Relaxed crystal structures

Zn4Te5S (Pmmn), no spin, relaxed in r2SCAN:
{"group": "Pmmn", "origin": 2, "cell": {"a": 8.274, "b": 9.444, "c": 6.906}, "sites": [["Zn", "4e", 0.25, 0.5347, 0.0434], ["Zn", "4f", 0.5147, 0.25, 0.5704], ["Te", "2a", 0.25, 0.25, 0.7685], ["Te", "8g", 0.0098, 0.601, 0.7696], ["S", "2b", 0.25, 0.75, 0.2462]]}

Pt6Cu3H (Pmmn), relaxed in r2SCAN:
{"group": "Pmmn", "origin": 2, "cell": {"a": 8.317, "b": 8.188, "c": 3.866}, "sites": [["Cu", "2a", 0.25, 0.25, 0.2434], ["Cu", "4e", 0.25, 0.5731, 0.2346], ["Pt", "4f", 0.5794, 0.25, 0.2362], ["Pt", "8g", 0.5886, 0.5836, 0.2564], ["H", "2b", 0.25, 0.75, 0.5042]]}

Cu2Co2Te5Se (Pmmn), relaxed in r2SCAN:
{"group": "Pmmn", "origin": 2, "cell": {"a": 7.799, "b": 8.752, "c": 6.572}, "sites": [["Co", "4e", 0.25, 0.5046, 0.004], ["Cu", "4f", 0.5196, 0.25, 0.5709], ["Te", "2a", 0.25, 0.25, 0.7906], ["Te", "8g", 0.0015, 0.5879, 0.7714], ["Se", "2b", 0.25, 0.75, 0.1958]]}

Ag2Co2Te5Se (Pmmn), relaxed in r2SCAN:
{"group": "Pmmn", "origin": 2, "cell": {"a": 7.732, "b": 8.662, "c": 7.249}, "sites": [["Co", "4e", 0.25, 0.5043, -0.0036], ["Ag", "4f", 0.5394, 0.25, 0.5621], ["Te", "2a", 0.25, 0.25, 0.8044], ["Te", "8g", -0.0019, 0.5859, 0.787], ["Se", "2b", 0.25, 0.75, 0.157]]}

Cu2Ni2Te5Se (Pmmn), relaxed in r2SCAN:
{"group": "Pmmn", "origin": 2, "cell": {"a": 7.964, "b": 8.768, "c": 6.621}, "sites": [["Ni", "4e", 0.25, 0.5063, 0.0044], ["Cu", "4f", 0.5172, 0.25, 0.5749], ["Te", "2a", 0.25, 0.25, 0.7856], ["Te", "8g", 0.0017, 0.59, 0.7655], ["Se", "2b", 0.25, 0.75, 0.2037]]}

Cu2Au2Te5Se (Pmmn), relaxed in r2SCAN:
{"group": "Pmmn", "origin": 2, "cell": {"a": 8.424, "b": 9.103, "c": 6.827}, "sites": [["Au", "4e", 0.25, 0.5067, 0.0051], ["Cu", "4f", 0.5123, 0.25, 0.5881], ["Te", "2a", 0.25, 0.25, 0.7761], ["Te", "8g", 0.0019, 0.5987, 0.7461], ["Se", "2b", 0.25, 0.75, 0.2251]]}

Pd6Au3H (Pmmn), relaxed in r2SCAN:
{"group": "Pmmn", "origin": 2, "cell": {"a": 8.547, "b": 8.564, "c": 3.986}, "sites": [["Au", "2a", 0.25, 0.25, 0.2461], ["Au", "4e", 0.25, 0.5768, 0.2376], ["Pd", "4f", 0.5752, 0.25, 0.2415], ["Pd", "8g", 0.583, 0.5835, 0.2543], ["H", "2b", 0.25, 0.75, 0.5534]]}
